Relaxed surfaces of BeCa7Mn8Te8O48 (P1)

Miller indices refer to the conventional cell with roughly a = 11.3 Å, b = 10.1 Å, c = 10.0 Å, alpha = 60.2°, beta = 63.6°, gamma = 77.2°. A slab's termination, or an adsorbate's site, needn't be the most stable one. Unless it was free, the lattice is the bulk crystal's, which may come from another functional.

A (111) slab (2 Be, 14 Ca, 16 Mn, 96 O and 16 Te atoms, net moment 0.5 μB), relaxed in r2SCAN+U with the first 82 atoms held:
144
Lattice="10.0423 0 0 2.3988 11.0342 0 0 0 32.5068" pbc="T T F"
O 7.987 2.735 11.716
O 3.163 4.018 11.763
Mn 4.954 4.671 11.917
O 1.74 6.403 11.983
O 6.586 5.627 12.088
Ca 2.425 1.8 12.27
O 5.536 8.189 12.584
O 10.736 8.935 12.567
Te 2.332 9.916 12.754
O 4.114 10.602 12.817
O 6.918 0.833 12.863
Mn 8.676 1.497 12.938
O 10.304 2.503 13.038
O 5.484 3.199 13.005
Ca 8.6 9.618 13.262
O 4.527 5.699 13.496
O 9.325 4.991 13.559
Te 6.158 6.7 13.624
O 7.961 7.375 13.724
O 3.084 8.633 13.942
Mn 4.878 9.301 14.018
O 6.514 10.259 14.049
O 9.255 0.129 14.156
Ca 2.433 6.392 14.284
O 3.082 1.763 14.58
O 8.345 2.42 14.622
Te 9.976 3.546 14.615
O 1.734 4.119 14.749
O 6.912 5.454 14.9
Mn 8.685 6.136 14.963
O 10.338 7.047 15.031
O 5.484 7.818 15.04
Ca 6.156 3.247 15.259
O 9.39 9.624 15.477
Te 3.745 0.272 15.619
O 5.553 0.97 15.618
Be 9.136 1.112 15.593
O 4.551 10.28 15.564
O 0.487 2.133 15.818
Mn 2.425 2.826 15.997
O 9.3 4.657 16.019
O 4.039 3.796 16.078
O 3.107 6.36 16.547
O 8.344 7.195 16.489
Te 10.022 8.16 16.574
O 11.83 8.731 16.644
O 8.065 0.805 16.82
Mn 8.761 10.773 16.824
O 7.005 10.094 16.867
O 3.096 1.415 17.03
Ca 6.226 7.835 17.285
O 6.997 3.311 17.514
O 2.053 3.889 17.522
Te 3.702 4.898 17.64
O 5.509 5.584 17.701
O 10.7 6.897 17.872
Mn 2.451 7.531 17.908
O 9.365 9.353 17.938
O 4.115 8.45 18.054
O 6.022 0.813 18.342
Ca 10.013 4.713 18.311
O 0.774 0.064 18.527
Te 7.652 1.794 18.51
O 9.428 2.457 18.667
O 4.509 3.655 18.874
Mn 6.288 4.365 18.95
O 3.011 6.031 19.01
O 7.89 5.366 19.112
Ca 3.852 1.414 19.248
O 2.058 8.592 19.442
Te 3.7 9.582 19.543
O 6.916 7.855 19.619
O 8.343 0.483 19.73
O 5.524 10.234 19.683
Mn 10.135 1.136 19.883
O 6.921 2.868 19.95
O 1.725 2.092 20.055
Ca 10.004 9.299 20.237
O 5.874 5.401 20.534
O 10.717 4.654 20.551
Te 7.513 6.381 20.721
O 9.294 7.067 20.783
O 1.697 2.074 7.655
O 3.288 10.538 8.421
O 4.139 1.089 8.504
O 8.061 9.904 8.57
Te 2.306 0.621 8.697
O 9.441 2.599 8.978
O 2.603 4.239 8.958
Mn 1.029 3.116 9.096
Ca 8.837 0.385 9.351
O 7.143 7.394 9.451
O 1.879 6.886 9.574
O 10.387 9.118 9.692
Te 8.559 8.503 9.77
Mn 4.927 0.038 9.85
O 5.56 10.348 9.867
O 6.593 0.989 10.021
O 1.683 1.719 10.137
Ca 4.927 8.131 10.336
O 10.735 4.347 10.513
Te 2.416 5.286 10.503
O 5.701 3.634 10.558
O 4.239 5.951 10.683
O 9.427 7.169 10.855
Mn 11.213 7.876 10.957
O 2.757 8.913 11.148
O 7.887 9.655 11.093
Ca 8.656 4.944 11.236
O 4.503 1.14 11.373
Te 6.164 2.086 11.553
O 9.377 0.36 11.652
O 4.464 8.33 20.835
Mn 6.204 9.017 20.891
O 3.037 10.694 20.977
O 7.84 10.01 21.066
Ca 3.723 6.047 21.188
O 9.67 2.163 21.442
O 4.459 1.43 21.487
Te 1.281 3.141 21.637
O 3.07 3.895 21.732
O 8.234 5.137 21.975
Mn 10.086 5.731 22.009
O 1.691 6.668 22.042
O 6.784 7.581 22.129
Ca 7.487 2.917 22.218
O 10.758 9.314 22.406
Te 5.142 0.059 22.654
O 5.929 9.84 22.657
O 6.906 0.707 22.767
Mn 3.947 2.611 22.82
O 2.041 1.902 22.875
O 5.363 3.509 23.037
O 10.589 4.265 23.005
Be 7.044 8.686 23.191
Ca 3.55 10.765 23.204
Te 11.372 7.892 23.501
O 9.853 6.761 23.603
O 3.105 8.285 23.693
O 8.15 9.611 23.76
Mn 10.23 10.426 23.882
O 4.392 1.143 23.98
O 9.189 0.367 24.1
O 10.729 8.969 24.936

A (111) slab (2 Be, 14 Ca, 16 Mn, 96 O and 16 Te atoms, net moment 2.1 μB), relaxed in r2SCAN+U with the first 82 atoms held:
144
Lattice="10.0423 0 0 2.3988 11.0342 0 0 0 32.3451" pbc="T T F"
O 6.576 3.103 11.747
O 1.738 4.368 11.793
Mn 3.496 5.032 11.868
O 10.345 6.734 11.935
O 5.123 6.038 11.968
Ca 1.02 2.119 12.192
O 9.389 9.234 12.426
O 4.144 8.526 12.489
Te 11.019 10.235 12.554
O 2.78 10.91 12.654
O 5.547 1.134 12.872
Mn 7.34 1.801 12.948
O 8.977 2.759 12.979
O 4.074 3.664 13.087
Ca 7.294 9.927 13.214
O 7.943 5.298 13.51
Te 4.795 7.08 13.546
O 3.164 5.955 13.552
O 6.596 7.653 13.679
O 11.773 8.989 13.83
Mn 3.504 9.67 13.893
O 7.947 0.318 13.97
O 5.157 10.581 13.961
Ca 11.018 6.782 14.189
O 1.81 2.125 14.407
O 7.014 2.78 14.494
Te 8.607 3.807 14.549
O 10.414 4.505 14.548
Be 3.956 4.647 14.523
O 5.348 5.668 14.748
Mn 7.287 6.361 14.927
O 4.12 8.191 14.949
O 8.901 7.331 15.008
O 3.163 10.73 15.419
Te 2.443 0.661 15.504
O 7.968 9.894 15.477
O 4.25 1.231 15.574
O 9.468 2.594 15.797
Mn 1.182 3.273 15.754
O 2.884 4.34 15.75
O 7.957 4.95 15.96
Ca 8.688 0.336 16.215
O 1.816 6.845 16.444
O 6.915 7.423 16.453
Te 8.564 8.433 16.57
O 10.371 9.119 16.631
Mn 4.913 0.032 16.838
O 5.519 10.432 16.802
O 1.785 1.854 16.868
O 6.578 0.951 16.984
Ca 4.832 8.248 17.241
O 10.883 4.347 17.272
Te 2.471 5.329 17.44
O 5.635 3.599 17.457
O 4.248 5.991 17.597
O 9.371 7.19 17.804
Mn 11.15 7.899 17.88
O 7.872 9.566 17.94
O 2.709 8.9 18.042
Ca 8.713 4.949 18.178
O 4.52 1.093 18.372
O 9.378 0.355 18.549
Te 6.163 2.082 18.473
O 7.987 2.735 18.613
O 3.163 4.018 18.66
Mn 4.954 4.671 18.814
O 1.74 6.403 18.88
O 6.586 5.627 18.985
Ca 2.425 1.8 19.167
O 5.536 8.189 19.481
O 10.736 8.935 19.464
Te 2.332 9.916 19.651
O 4.114 10.602 19.714
O 6.918 0.833 19.76
Mn 8.676 1.497 19.835
O 10.304 2.503 19.935
O 5.484 3.199 19.902
Ca 8.6 9.618 20.159
O 4.527 5.699 20.393
O 9.325 4.991 20.456
Te 6.158 6.7 20.521
O 7.961 7.375 20.621
O 9.116 4.879 7.534
O 10.376 2.546 7.616
O 11.956 11.01 8.317
O 6.691 10.342 8.54
O 2.729 1.554 8.573
Mn 9.529 3.847 8.609
Te 0.879 1.107 8.779
O 8.151 2.959 8.927
O 1.258 4.458 8.993
Ca 7.483 0.761 9.292
O 5.742 7.802 9.329
O 10.518 7.157 9.486
O 9.011 9.44 9.582
Te 7.161 8.895 9.689
Mn 3.529 0.438 9.847
O 4.191 10.709 9.804
O 5.204 1.383 10.053
O 10.267 2.045 10.189
Ca 3.57 8.486 10.186
O 9.277 4.737 10.295
Te 11.026 5.591 10.474
O 4.256 3.942 10.611
O 2.794 6.289 10.646
O 8.009 7.519 10.756
Mn 9.803 8.187 10.835
O 11.434 9.188 10.991
O 6.517 9.998 11.06
Ca 7.237 5.287 11.212
O 3.134 1.484 11.445
O 7.979 0.681 11.524
Te 4.791 2.417 11.632
O 3.076 8.65 20.9
Mn 4.883 9.332 20.935
O 9.269 0.115 21.034
Ca 2.379 6.297 21.009
O 6.551 10.242 21.045
O 3.145 1.732 21.438
O 8.291 2.448 21.472
Te 9.954 3.513 21.547
O 1.7 4.161 21.68
O 6.886 5.513 21.883
Mn 8.743 6.106 21.862
O 10.389 6.988 21.914
O 5.435 7.8 21.954
Ca 6.022 3.286 22.079
O 9.535 9.512 22.345
Be 9.13 1.103 22.46
Te 3.819 0.306 22.615
O 5.612 1.045 22.55
O 4.635 10.237 22.563
O 10.479 2.1 22.709
Mn 2.613 2.862 22.764
O 9.246 4.649 22.908
O 3.942 3.871 23
O 8.488 7.178 23.525
O 8.126 0.67 23.558
Te 10.161 8.134 23.554
Mn 9.037 10.794 23.586
Ca 6.508 8.105 23.846
O 3.121 1.495 23.914
O 7.117 10.181 23.851
O 9.44 9.491 24.81

A (001) slab (2 Be, 14 Ca, 16 Mn, 96 O and 16 Te atoms), relaxed in r2SCAN+U with the first 71 atoms held:
144
Lattice="10.1394 0 0 2.3872 10.9581 0 0 0 31.263" pbc="T T F"
O 4.628 2.732 11.803
O 4.187 9.28 11.8
Mn 5.036 4.548 12.123
O 5.624 0.159 12.232
O 5.674 6.329 12.25
Te 6.303 1.953 12.376
O 6.682 3.824 12.647
O 9.501 8.258 12.579
O 8.147 1.435 12.699
Ca 8.812 4.802 12.651
O 10.899 5.895 12.762
Mn 11.276 7.761 13.022
O 11.932 9.529 13.126
O 1.718 3.385 13.21
Te 2.426 5.165 13.326
O 3.31 0.542 13.609
O 2.797 7.017 13.632
Ca 4.942 8.094 13.66
O 7.083 9.058 13.743
O 4.147 4.573 13.989
Mn 7.485 10.922 14.043
O 5.804 1.677 14.185
O 8.123 6.481 14.182
Te 8.736 8.295 14.349
O 9.554 3.605 14.557
Ca 8.865 0.212 14.667
O 0.905 1.293 14.743
O 9.115 10.158 14.654
O 10.558 7.804 14.781
Mn 1.159 3.112 15.022
O 1.991 4.861 15.235
O 4.259 9.749 15.199
Te 2.59 0.584 15.377
O 5.71 6.773 15.455
O 2.888 2.554 15.644
Be 3.614 4.14 15.589
O 7.143 4.41 15.631
O 4.355 0.016 15.807
Mn 7.487 6.208 15.95
O 8.176 1.817 16.208
O 8.151 8.011 16.153
Te 8.739 3.644 16.32
O 9.126 5.515 16.633
O 3.264 7.598 16.598
O 11.997 9.931 16.58
Ca 11.224 6.579 16.687
O 10.572 3.156 16.756
O 4.138 4.949 16.938
Mn 3.663 9.436 16.971
O 1.947 0.285 17.161
Te 4.91 6.779 17.182
O 5.781 2.028 17.513
O 5.293 8.641 17.562
Ca 7.459 9.68 17.644
O 6.679 6.228 17.684
O 9.593 10.686 17.743
Mn 7.531 1.596 17.989
O 8.166 3.387 18.135
O 10.594 8.163 18.283
Te 11.266 9.982 18.369
O 1.852 5.25 18.509
O 3.306 2.879 18.637
O 9.206 0.88 18.667
Ca 1.164 1.908 18.665
O 2.941 9.452 18.746
Mn 3.643 4.712 18.871
O 4.287 6.487 18.964
O 4.339 0.352 19.179
Te 5.001 2.163 19.237
O 5.321 4.049 19.474
O 8.26 8.444 19.569
O 2.689 1.288 7.377
O 0.89 3.285 7.586
O 3.323 4.323 7.978
Mn 2.574 2.905 8.246
O 5.531 9.568 8.252
Te 3.897 0.326 8.569
O 8.409 4.184 8.58
O 8.049 10.868 8.576
O 6.981 6.442 8.672
Ca 6.3 3.217 8.882
O 4.223 2.182 9
O 9.365 1.628 9.149
O 9.425 7.66 9.116
Te 10.023 3.411 9.204
Mn 8.77 6.113 9.173
O 10.497 5.256 9.535
O 3.146 9.601 9.555
Ca 2.433 6.273 9.739
O 1.769 2.891 9.814
O 4.543 7.325 9.776
Mn 4.899 9.202 10.01
O 3.124 0.046 10.274
O 5.541 4.792 10.341
Te 6.225 6.625 10.399
Ca 8.792 9.428 10.453
O 7.014 1.92 10.572
O 6.589 8.48 10.666
O 10.856 10.497 10.675
Mn 8.838 1.402 10.931
O 8.032 6.05 10.873
O 9.483 3.194 11.061
O 11.859 7.936 11.226
Te 2.381 9.765 11.289
O 0.348 0.682 11.568
O 3.238 5.074 11.617
Ca 2.472 1.697 11.753
Ca 7.464 5.108 19.529
O 9.63 6.069 19.727
O 6.804 1.687 19.762
Mn 10.02 7.91 20.045
O 10.681 3.494 20.234
O 10.661 9.692 20.213
Te 11.294 5.319 20.304
O 2.013 0.687 20.469
O 2.995 4.811 20.61
O 11.668 7.178 20.625
O 5.715 9.294 20.767
Ca 3.712 7.993 20.882
Mn 3.803 0.18 20.997
O 6.64 6.744 20.978
O 4.428 1.976 21.092
Te 7.358 8.473 21.261
O 8.324 3.842 21.469
Ca 7.527 0.525 21.587
O 7.82 10.331 21.591
O 9.716 1.453 21.793
O 9.149 7.783 21.848
Mn 10.152 3.31 22.048
Te 1.276 0.643 22.194
O 10.889 5.02 22.158
O 2.955 9.947 22.429
Ca 3.673 3.851 22.466
O 4.258 6.446 22.57
O 3.07 0.288 22.739
O 1.597 2.51 22.71
Mn 5.949 6.259 22.937
Be 8.384 7.032 23.035
O 5.811 4.331 23.137
O 7.088 8.011 23.137
Te 7.623 3.733 23.204
O 7.065 2.001 23.339
O 7.833 5.679 23.571
O 9.394 3.433 23.794

A (101) slab (2 Be, 14 Ca, 16 Mn, 96 O and 16 Te atoms, net moment 2 μB), relaxed in r2SCAN+U with the first 82 atoms held:
144
Lattice="10.1394 0 0 -2.6211 10.9835 0 0 0 32.4048" pbc="T T F"
O 6.802 3.931 11.72
Te 5.033 4.674 11.772
O 3.387 5.662 11.962
O 8.274 6.269 11.953
Ca 7.596 1.731 12.221
O -0.901 8.837 12.471
O 4.382 8.159 12.552
Mn 7.608 9.805 12.602
O 3.139 0.81 12.738
O 5.82 10.519 12.72
O 4.409 3.184 12.791
Te 1.295 1.401 12.89
O -0.38 2.354 13.058
Ca 1.235 9.526 13.212
O 5.416 5.685 13.382
O 0.578 4.834 13.534
Mn 3.786 6.662 13.549
O 1.981 7.286 13.636
O 6.865 8.565 13.859
O -1.825 10.886 13.939
Te 5.1 9.268 13.972
O 3.415 10.216 14.047
Ca 7.581 6.343 14.19
O 1.674 2.497 14.431
O 6.849 1.787 14.502
Mn 0.027 3.376 14.593
O 8.383 4.097 14.625
O 3.064 5.388 14.786
Te 1.249 6.027 14.909
O -0.424 6.966 14.986
O 4.457 7.772 14.987
Ca 3.804 3.169 15.142
O 0.547 9.519 15.437
Mn 6.29 0.287 15.555
O 4.546 0.964 15.591
O 5.398 10.436 15.582
O 9.278 2.044 15.899
Te 7.558 2.931 15.869
O 5.891 3.843 16.008
O 0.666 4.514 15.969
O 6.849 6.358 16.429
O 1.577 7.093 16.457
Mn -0.098 8.078 16.507
O -1.849 8.72 16.491
Be 8.745 0.587 16.691
O 2.943 10.046 16.785
Te 1.11 10.699 16.836
O 2.135 0.743 16.915
O 7.122 1.34 16.968
Ca 3.674 7.804 17.2
O 3.115 3.221 17.413
O 7.928 3.988 17.421
Mn 6.268 4.944 17.538
O 4.493 5.607 17.592
O -0.822 6.876 17.792
Te 7.511 7.566 17.779
O 5.816 8.494 17.883
O 0.536 9.209 17.904
O 9.269 0.169 18.207
Ca -0.066 4.712 18.219
O 4.118 0.781 18.407
Mn 2.479 1.753 18.436
O 0.702 2.501 18.503
O 5.55 3.701 18.783
Te 3.728 4.352 18.84
O 6.923 6.09 18.888
O 2.074 5.318 18.973
Ca 6.216 1.477 19.213
O 7.831 8.697 19.307
O 3.003 7.833 19.42
Mn 6.153 9.591 19.37
O 4.362 10.224 19.51
O 1.67 0.513 19.647
Te -0.098 1.257 19.699
O 8.395 2.245 19.889
O 3.143 2.852 19.88
Ca -0.156 9.297 20.148
O 4.107 5.419 20.398
O -0.749 4.741 20.479
Mn 2.477 6.387 20.529
O 0.689 7.101 20.647
O 5.526 8.376 20.665
O 8.4 1.872 7.638
O 6.033 10.278 8.233
O 6.051 0.961 8.379
O 1.829 9.743 8.543
Mn 7.739 0.527 8.735
O 0.641 2.697 8.792
O 7.47 4.14 8.893
Te 9.006 3.056 9.006
Ca 1.336 0.303 9.331
O 8.207 6.641 9.492
O 2.803 7.45 9.547
O -0.541 9.059 9.647
Mn 1.401 8.37 9.735
Te 5.103 0.011 9.803
O 3.44 0.999 9.849
O 4.278 10.338 10.017
O 8.451 1.532 10.077
Ca 4.96 8.112 10.269
O 4.22 3.604 10.4
O -0.834 4.21 10.527
Mn 7.64 5.199 10.505
O 5.842 5.916 10.55
O 0.517 7.088 10.834
Te -1.289 7.795 10.865
O 7.172 8.753 11.048
O 1.876 9.587 11.021
Ca 1.293 4.917 11.243
O 5.453 1.216 11.262
Mn 3.77 2.098 11.412
O 0.614 0.268 11.477
O 1.941 2.664 11.576
O 6.78 10.756 20.715
Te 3.681 8.975 20.818
O 2.002 9.928 21.017
Ca 6.258 6.151 21.107
O 0.319 2.254 21.328
O 5.558 1.454 21.393
Mn 8.847 3.259 21.517
O 7.046 3.932 21.648
O 1.745 5.182 21.818
Te -0.073 5.853 21.905
O 3.202 7.468 21.877
O 8.334 6.693 21.965
Ca 2.578 3.04 22.077
O -1.045 9.609 22.232
O 4.083 10.058 22.375
Mn 2.436 10.964 22.552
O 3.29 0.882 22.749
Te 6.23 2.576 22.746
O 8.072 2.006 22.789
O -0.591 4.32 22.916
Ca 6.349 10.587 22.99
O 4.798 3.645 23.12
O 0.211 6.999 23.483
Mn -1.72 7.853 23.48
O 6.825 8.492 23.562
Te -0.373 10.566 23.641
O 1.446 9.688 23.728
O 5.789 1.097 23.89
Be 0.723 8.317 24.068
O 0.856 0.603 24.186
O -0.59 8.988 24.775

A (011) slab (2 Be, 14 Ca, 16 Mn, 96 O and 16 Te atoms, net moment 2 μB), relaxed in r2SCAN+U with the first 69 atoms held:
144
Lattice="10.0423 0 0 -2.4627 10.9413 0 0 0 31.2638" pbc="T T F"
O 8.345 0.448 11.734
O 4.039 2.451 11.73
Te 3.702 4.344 11.998
O 3.011 6.118 12.112
O 0.619 10.908 12.183
Mn 2.425 1.727 12.38
Ca -0.029 4.706 12.593
O -0.748 8.119 12.573
O 2.053 3.566 12.652
O 7.89 5.736 12.666
O 0.487 1.122 12.763
Te 7.513 7.604 13.03
O 6.997 3.164 13.067
O 6.792 9.48 13.082
Mn 6.288 4.932 13.284
Be 9.136 0.259 13.352
O 5.553 0.179 13.472
O 5.874 6.795 13.615
Ca 3.738 7.769 13.594
O 4.509 4.39 13.749
O 1.653 8.782 13.667
Te 1.283 10.643 13.98
O 3.096 1.512 14.116
O 0.675 6.297 14.171
Mn 0.016 8.103 14.344
O 8.065 0.941 14.416
O -0.614 3.418 14.48
O -0.31 9.899 14.691
O 8.265 7.59 14.778
Te 7.652 2.85 14.854
O 6.921 4.634 15.059
O 4.529 9.387 15.108
Mn 6.363 0.213 15.196
O 6.022 2.054 15.453
O 3.099 6.569 15.545
Ca 3.852 3.127 15.637
O 1.725 4.179 15.697
O 2.144 10.72 15.719
Te 1.296 6.033 15.968
O 0.774 1.677 16.125
O 0.623 7.83 16.124
Mn 0.093 3.399 16.275
O 8.343 2.84 16.645
O -0.334 5.254 16.608
Ca 7.614 6.302 16.644
O 6.968 9.623 16.559
O 5.477 7.295 16.68
Te 5.161 9.182 16.926
O 6.966 0.051 16.993
O 4.464 4.814 17.167
Mn 3.823 6.621 17.296
O 3.125 1.926 17.547
O 3.482 8.458 17.571
O 2.05 6.108 17.749
Ca 1.364 9.477 17.651
O -0.746 10.458 17.73
Te 1.301 1.376 17.926
O 0.622 3.183 18.093
O -1.755 7.928 18.219
Mn 7.631 9.722 18.299
O 9.701 0.625 18.578
Ca 7.605 1.689 18.608
O 5.442 2.73 18.622
O 6.915 5.083 18.618
O 5.838 9.261 18.736
Te 5.114 4.593 18.944
O 4.439 6.377 19.097
O 4.517 0.248 19.236
Mn 3.815 1.968 19.286
O 6.1 1.04 7.22
O 7.778 2.98 7.486
Ca 7.966 0.072 7.853
O 5.42 4.533 7.861
Te 5.942 2.792 8.023
O 3.31 9.425 8.03
Mn 4.617 0.105 8.199
O 0.312 4.183 8.239
O 4.169 2.075 8.27
O 1.799 6.331 8.542
O 0.592 10.482 8.641
O -0.769 7.531 8.729
Ca 2.267 3.082 8.788
Te -0.036 5.884 8.971
O 9.348 1.379 9.089
Mn 8.633 3.208 9.187
O 8.307 5.105 9.459
O 5.557 9.491 9.49
O 4.114 7.149 9.639
Ca 6.157 5.986 9.65
O 6.573 2.638 9.755
Te 3.679 9.041 9.864
O 3.104 10.817 10.122
O 3.153 4.595 10.167
Mn 2.488 6.407 10.255
Ca -0.072 9.257 10.431
O 2.055 8.23 10.503
O 1.724 1.721 10.573
O -2.193 10.289 10.602
O 0.687 5.864 10.724
Te -0.071 1.206 10.907
O 9.347 3.007 10.991
O 6.914 7.798 11.189
Mn 6.22 9.516 11.255
O 5.503 4.868 11.538
Ca 6.144 1.452 11.65
O 4.474 8.996 11.656
Ca 1.251 4.884 19.538
O 0.608 8.254 19.576
O 2.051 1.457 19.725
O 3.472 3.814 19.71
O -0.855 5.827 19.825
Te -1.19 7.727 20.066
O -1.908 9.516 20.154
O 8.211 3.34 20.301
O 6.91 0.511 20.533
Mn 7.575 5.103 20.473
O 7.186 6.965 20.693
O 3.014 9.102 20.735
O 5.654 4.481 20.793
Ca 5.172 8.114 20.769
O 2.005 6.484 21.044
O 4.418 1.91 21.088
Te 2.587 10.939 21.083
Be 4.301 3.608 21.316
Mn 1.348 8.281 21.365
O 0.687 3.73 21.483
Ca 1.31 0.248 21.618
O 9.333 1.337 21.6
O 0.953 10.178 21.68
O -0.406 7.847 21.801
Te 8.935 3.147 22.11
Mn 7.634 0.565 22.162
O 8.133 4.865 22.226
O 3.277 4.286 22.293
O 5.939 10.132 22.538
O 4.556 6.761 22.591
O 5.913 0.14 22.74
Te 2.843 6.207 22.727
O 2.16 1.988 23.035
O 7.49 2.158 22.962
Mn 1.58 3.526 23.044
O 2.021 7.902 23.07
O -0.088 3.231 23.726
O 1.745 5.241 23.913
